Relaxed structures: RuAl(110) on LaScO3(001) (orthorhombic perovskite structure)

The metal film is strained to fit the substrate, and the learned potential PET-MAD placed it. DFT then relaxed the substrate's upper half and the film's two nearest planes, with the rest of the film rigid.

The substrate's slab alone (8 La, 24 O and 8 Sc atoms), relaxed in r2SCAN+rVV10:
40
Lattice="5.7757 0 0 0 8.0714 0 0 0 29.72" pbc="T T F"
O 3.713 4.114 5.5
O 3.713 8.003 5.502
O 0.271 2.022 5.806
La 2.684 2.023 6.149
La 2.697 6.058 6.321
Sc 5.529 0.083 6.372
Sc 5.529 3.96 6.371
O 0.149 6.058 6.531
O 1.63 0.295 7.516
O 1.631 3.757 7.514
O 4.667 0.357 8.128
O 4.666 3.684 8.126
O 3.124 6.056 8.607
La 0.253 2.021 9.157
Sc 2.877 4.042 9.165
La 5.584 6.056 9.18
Sc 2.877 8.07 9.166
O 2.703 2.02 9.693
O 1.18 4.453 10.339
O 1.18 7.654 10.339
O 4.077 4.5 10.844
O 4.076 7.611 10.845
O 5.571 2.019 11.5
Sc 5.756 4.046 12.024
La 2.694 6.055 12.012
Sc 5.756 8.064 12.024
La 3.129 2.02 12.051
O 0.239 6.055 12.599
O 1.762 0.365 13.073
O 1.761 3.674 13.074
O 4.498 0.292 13.664
O 4.497 3.746 13.662
O 3.03 6.055 14.688
Sc 2.63 0.08 14.826
Sc 2.63 3.959 14.827
La 5.578 6.056 14.879
La 5.567 2.019 15.023
O 3.154 2.02 15.383
O 0.811 4.107 15.689
O 0.812 8.003 15.69

The strained film alone (16 Al and 16 Ru atoms), relaxed in r2SCAN+rVV10:
32
Lattice="5.7757 0 0 0 8.0714 0 0 0 29.72" pbc="T T F"
Ru 1.732 3.412 17.644
Ru 4.619 3.412 17.644
Ru 1.732 7.448 17.644
Ru 4.619 7.448 17.644
Al 0.288 1.394 17.661
Al 3.176 1.394 17.661
Al 0.288 5.43 17.661
Al 3.176 5.43 17.661
Ru 1.731 1.394 19.808
Ru 4.619 1.394 19.808
Al 0.287 3.412 19.807
Al 3.175 3.412 19.807
Ru 1.731 5.429 19.808
Ru 4.619 5.429 19.808
Al 0.287 7.447 19.807
Al 3.175 7.447 19.807
Al 0.287 1.394 21.943
Al 3.175 1.394 21.943
Ru 1.731 3.412 21.943
Ru 4.619 3.412 21.943
Al 0.287 5.429 21.943
Al 3.175 5.429 21.943
Ru 1.731 7.447 21.943
Ru 4.619 7.447 21.943
Ru 1.731 1.394 24.048
Ru 4.619 1.394 24.048
Al 0.287 3.412 24.048
Al 3.175 3.412 24.048
Ru 1.731 5.429 24.048
Ru 4.619 5.429 24.048
Al 0.287 7.447 24.048
Al 3.175 7.447 24.048
